Relaxed crystal structures

KNaBaO2 (P-3m1), relaxed in r2SCAN+rVV10:
{"group": "P-3m1", "cell": {"a": 3.987, "c": 13.658}, "sites": [["Ba", "2c", 0, 0, 0.227], ["K", "2d", "1/3", "2/3", 0.5768], ["Na", "2d", "1/3", "2/3", 0.0557], ["O", "2d", "1/3", "2/3", 0.8846], ["O", "2d", "1/3", "2/3", 0.3403]]}

K2Na4Ba3O6 (P-3m1), relaxed in r2SCAN+rVV10:
{"group": "P-3m1", "cell": {"a": 3.952, "c": 20.059}, "sites": [["Ba", "1a", 0, 0, 0], ["Ba", "2c", 0, 0, 0.3113], ["K", "2d", "1/3", "2/3", 0.5535], ["Na", "2d", "1/3", "2/3", 0.8825], ["Na", "2d", "1/3", "2/3", 0.1936], ["O", "2d", "1/3", "2/3", 0.0767], ["O", "2d", "1/3", "2/3", 0.7655], ["O", "2d", "1/3", "2/3", 0.3892]]}

KNaBaO2 (P21/m), relaxed in r2SCAN+rVV10:
{"group": "P2_1/m", "cell": {"a": 7.124, "b": 4.02, "c": 6.515, "beta": 89.69}, "sites": [["Ba", "2e", 0.2621, 0.25, 1.0171], ["K", "2e", 0.9056, 0.25, 0.3619], ["Na", "2e", 0.5745, 0.25, 0.6244], ["O", "2e", 0.8848, 0.25, 0.7789], ["O", "2e", 0.5569, 0.25, 0.2499]]}

K2Na4BaSr2O6 (P-3m1), relaxed in r2SCAN+rVV10:
{"group": "P-3m1", "cell": {"a": 3.827, "c": 20.112}, "sites": [["Ba", "1a", 0, 0, 0], ["Sr", "2c", 0, 0, 0.3095], ["K", "2d", "1/3", "2/3", 0.5594], ["Na", "2d", "1/3", "2/3", 0.879], ["Na", "2d", "1/3", "2/3", 0.1982], ["O", "2d", "1/3", "2/3", 0.0795], ["O", "2d", "1/3", "2/3", 0.7605], ["O", "2d", "1/3", "2/3", 0.3799]]}

K5Na13Ba9O18 (P31m), relaxed in r2SCAN+rVV10:
{"group": "P31m", "cell": {"a": 6.827, "c": 19.961}, "sites": [["Ba", "3c", 0.3334, 0, 0], ["Ba", "3c", 0.3364, 0, 0.3137], ["Ba", "3c", 0.3362, 0, 0.6864], ["K", "3c", 0.6821, 0, 0.4503], ["K", "2b", "1/3", "2/3", 0.55], ["Na", "1a", 0, 0, 0.5744], ["Na", "3c", 0.668, 0, 0.1184], ["Na", "1a", 0, 0, 0.1964], ["Na", "2b", "1/3", "2/3", 0.1945], ["Na", "1a", 0, 0, 0.8815], ["Na", "2b", "1/3", "2/3", 0.8816], ["Na", "3c", 0.6673, 0, 0.8049], ["O", "1a", 0, 0, 0.0765], ["O", "2b", "1/3", "2/3", 0.0761], ["O", "3c", 0.6661, 0, 0.235], ["O", "1a", 0, 0, 0.3834], ["O", "2b", "1/3", "2/3", 0.3949], ["O", "3c", 0.667, 0, 0.9215], ["O", "1a", 0, 0, 0.762], ["O", "2b", "1/3", "2/3", 0.7631], ["O", "3c", 0.6819, 0, 0.607]]}

K3Na5Ba4O8 (P-3m1), relaxed in r2SCAN+rVV10:
{"group": "P-3m1", "cell": {"a": 7.916, "c": 13.567}, "sites": [["Ba", "2c", 0, 0, 0.2364], ["Ba", "6i", 0.5007, 0.4993, 0.2276], ["K", "6i", 0.1747, 0.8253, 0.569], ["Na", "2d", "1/3", "2/3", 0.3912], ["Na", "6i", 0.1651, 0.8349, 0.0561], ["Na", "2d", "1/3", "2/3", 0.9432], ["O", "6i", 0.1643, 0.8357, 0.8824], ["O", "2d", "1/3", "2/3", 0.1136], ["O", "6i", 0.1724, 0.8276, 0.3493], ["O", "2d", "1/3", "2/3", 0.6699]]}

KNa3Ba2O4 (P21/m), relaxed in r2SCAN+rVV10:
{"group": "P2_1/m", "cell": {"a": 6.876, "b": 3.957, "c": 12.991, "beta": 89.91}, "sites": [["Ba", "2e", 0.2527, 0.25, 0.2635], ["Ba", "2e", 0.2525, 0.25, 0.7433], ["K", "2e", 0.9066, 0.25, 0.9354], ["Na", "2e", 0.5776, 0.25, 0.0714], ["Na", "2e", 0.9118, 0.25, 0.4402], ["Na", "2e", 0.5787, 0.25, 0.5578], ["O", "2e", 0.9032, 0.25, 0.1468], ["O", "2e", 0.5634, 0.25, 0.8671], ["O", "2e", 0.5758, 0.25, 0.3791], ["O", "2e", 0.9084, 0.25, 0.6223]]}

K2Na4RaBa2O6 (P-3m1), relaxed in r2SCAN+rVV10:
{"group": "P-3m1", "cell": {"a": 3.978, "c": 20.137}, "sites": [["Ra", "1a", 0, 0, 0], ["Ba", "2c", 0, 0, 0.3141], ["K", "2d", "1/3", "2/3", 0.5524], ["Na", "2d", "1/3", "2/3", 0.8778], ["Na", "2d", "1/3", "2/3", 0.1975], ["O", "2d", "1/3", "2/3", 0.0813], ["O", "2d", "1/3", "2/3", 0.7618], ["O", "2d", "1/3", "2/3", 0.3912]]}

KNa5Ba3O6 (P21/m), relaxed in r2SCAN+rVV10:
{"group": "P2_1/m", "cell": {"a": 6.83, "b": 3.936, "c": 19.323, "beta": 89.94}, "sites": [["Ba", "2e", 0.2535, 0.25, 0.1781], ["Ba", "2e", 0.2487, 0.25, 0.5], ["Ba", "2e", 0.253, 0.25, 0.8261], ["K", "2e", 0.907, 0.25, 0.9562], ["Na", "2e", 0.5786, 0.25, 0.0482], ["Na", "2e", 0.9127, 0.25, 0.2967], ["Na", "2e", 0.5832, 0.25, 0.3788], ["Na", "2e", 0.916, 0.25, 0.6236], ["Na", "2e", 0.5792, 0.25, 0.6998], ["O", "2e", 0.9035, 0.25, 0.0996], ["O", "2e", 0.5764, 0.25, 0.2578], ["O", "2e", 0.9175, 0.25, 0.4187], ["O", "2e", 0.5837, 0.25, 0.5786], ["O", "2e", 0.9084, 0.25, 0.7457], ["O", "2e", 0.5629, 0.25, 0.9104]]}

KNa5Ba3O6 (P21/m), relaxed in PBE0:
{"group": "P2_1/m", "cell": {"a": 6.848, "b": 3.938, "c": 19.616, "beta": 89.82}, "sites": [["Ba", "2e", 0.2541, 0.25, 0.1818], ["Ba", "2e", 0.2489, 0.25, 0.5], ["Ba", "2e", 0.2493, 0.25, 0.8247], ["K", "2e", 0.9017, 0.25, 0.9553], ["Na", "2e", 0.5765, 0.25, 0.0544], ["Na", "2e", 0.9121, 0.25, 0.2988], ["Na", "2e", 0.5832, 0.25, 0.3797], ["Na", "2e", 0.9146, 0.25, 0.6226], ["Na", "2e", 0.5765, 0.25, 0.6985], ["O", "2e", 0.9045, 0.25, 0.1009], ["O", "2e", 0.5782, 0.25, 0.2591], ["O", "2e", 0.9174, 0.25, 0.4199], ["O", "2e", 0.583, 0.25, 0.5779], ["O", "2e", 0.9078, 0.25, 0.7435], ["O", "2e", 0.5631, 0.25, 0.9048]]}

RbNa5Ba3O6 (P21/m), relaxed in PBE0:
{"group": "P2_1/m", "cell": {"a": 6.775, "b": 3.907, "c": 22.065, "beta": 81.99}, "sites": [["Ba", "2e", 0.3786, 0.25, 0.2081], ["Ba", "2e", 0.2498, 0.25, 0.5004], ["Ba", "2e", 0.1163, 0.25, 0.7893], ["Rb", "2e", 0.7282, 0.25, 0.9295], ["Na", "2e", 0.7671, 0.25, 0.1046], ["Na", "2e", 0.9985, 0.25, 0.3196], ["Na", "2e", 0.6317, 0.25, 0.39], ["Na", "2e", 0.8652, 0.25, 0.6099], ["Na", "2e", 0.5016, 0.25, 0.6809], ["O", "2e", 1.0715, 0.25, 0.1403], ["O", "2e", 0.6798, 0.25, 0.2814], ["O", "2e", 0.9495, 0.25, 0.4281], ["O", "2e", 0.5512, 0.25, 0.5713], ["O", "2e", 0.8144, 0.25, 0.7193], ["O", "2e", 0.4068, 0.25, 0.8653]]}

K4Na14Ba9O18 (C2/m), relaxed in r2SCAN+rVV10:
{"group": "C2/m", "cell": {"a": 20.498, "b": 3.932, "c": 19.674, "beta": 89.8}, "sites": [["Ba", "2c", 0, 0, 0.5], ["Ba", "4i", 0.3335, 0, 0.4998], ["Ba", "4i", 0.0013, 0, 0.182], ["Ba", "4i", 0.3337, 0, 0.1805], ["Ba", "4i", 0.6683, 0, 0.1822], ["K", "4i", 0.1179, 0, 0.0452], ["K", "4i", 0.4438, 0, 0.0482], ["Na", "4i", 0.7762, 0, 0.058], ["O", "4i", 0.2292, 0, 0.0985], ["O", "4i", 0.5571, 0, 0.1052], ["O", "4i", 0.8835, 0, 0.1019], ["O", "4i", 0.1126, 0, 0.2592], ["O", "4i", 0.4461, 0, 0.2603], ["O", "4i", 0.7766, 0, 0.2613], ["Na", "4i", 0.2234, 0, 0.3028], ["Na", "4i", 0.5562, 0, 0.3018], ["Na", "4i", 0.8887, 0, 0.3014], ["Na", "4i", 0.1117, 0, 0.3796], ["Na", "4i", 0.4448, 0, 0.3793], ["Na", "4i", 0.778, 0, 0.3803], ["O", "4i", 0.2223, 0, 0.4219], ["O", "4i", 0.5559, 0, 0.4211], ["O", "4i", 0.8892, 0, 0.4212]]}

K4Na14Ba9O18 (P-3m1), relaxed in r2SCAN+rVV10:
{"group": "P-3m1", "cell": {"a": 3.931, "c": 59.195}, "sites": [["Ba", "1a", 0, 0, 0], ["Ba", "2c", 0, 0, 0.1059], ["Ba", "2c", 0, 0, 0.2119], ["Ba", "2c", 0, 0, 0.341], ["Ba", "2c", 0, 0, 0.447], ["K", "2d", "1/3", "2/3", 0.2949], ["K", "2d", "1/3", "2/3", 0.7419], ["Na", "2d", "1/3", "2/3", 0.0659], ["Na", "2d", "1/3", "2/3", 0.1718], ["Na", "2d", "1/3", "2/3", 0.407], ["Na", "2d", "1/3", "2/3", 0.5129], ["Na", "2d", "1/3", "2/3", 0.6189], ["Na", "2d", "1/3", "2/3", 0.854], ["Na", "2d", "1/3", "2/3", 0.96], ["O", "2d", "1/3", "2/3", 0.0262], ["O", "2d", "1/3", "2/3", 0.1321], ["O", "2d", "1/3", "2/3", 0.2385], ["O", "2d", "1/3", "2/3", 0.3672], ["O", "2d", "1/3", "2/3", 0.4732], ["O", "2d", "1/3", "2/3", 0.5791], ["O", "2d", "1/3", "2/3", 0.6855], ["O", "2d", "1/3", "2/3", 0.8143], ["O", "2d", "1/3", "2/3", 0.9202]]}

K4Na14Ba9O18 (P4mm), relaxed in r2SCAN+rVV10:
{"group": "P4mm", "cell": {"a": 3.892, "c": 51.166}, "sites": [["Ba", "1b", 0.5, 0.5, 0], ["Ba", "1a", 0, 0, 0.0543], ["Ba", "1b", 0.5, 0.5, 0.1083], ["Ba", "1a", 0, 0, 0.1623], ["Ba", "1b", 0.5, 0.5, 0.2163], ["Ba", "1a", 0, 0, 0.2704], ["Ba", "1b", 0.5, 0.5, 0.3244], ["Ba", "1a", 0, 0, 0.3784], ["Ba", "1b", 0.5, 0.5, 0.4327], ["K", "1a", 0, 0, 0.4799], ["K", "1a", 0, 0, 0.8336], ["K", "1b", 0.5, 0.5, 0.8665], ["K", "1a", 0, 0, 0.9527], ["Na", "2c", 0.5, 0, 0.5224], ["Na", "2c", 0.5, 0, 0.5753], ["Na", "2c", 0.5, 0, 0.6288], ["Na", "2c", 0.5, 0, 0.6822], ["Na", "2c", 0.5, 0, 0.7356], ["Na", "2c", 0.5, 0, 0.7886], ["Na", "2c", 0.5, 0, 0.9108], ["O", "1a", 0, 0, 0.003], ["O", "1b", 0.5, 0.5, 0.0525], ["O", "1a", 0, 0, 0.109], ["O", "1b", 0.5, 0.5, 0.162], ["O", "1a", 0, 0, 0.2163], ["O", "1b", 0.5, 0.5, 0.2706], ["O", "1a", 0, 0, 0.3236], ["O", "1b", 0.5, 0.5, 0.3801], ["O", "1a", 0, 0, 0.4296], ["O", "1b", 0.5, 0.5, 0.496], ["O", "1a", 0, 0, 0.5485], ["O", "1b", 0.5, 0.5, 0.602], ["O", "1a", 0, 0, 0.6554], ["O", "1b", 0.5, 0.5, 0.7089], ["O", "1a", 0, 0, 0.7624], ["O", "1b", 0.5, 0.5, 0.8146], ["O", "1a", 0, 0, 0.8854], ["O", "1b", 0.5, 0.5, 0.9364]]}
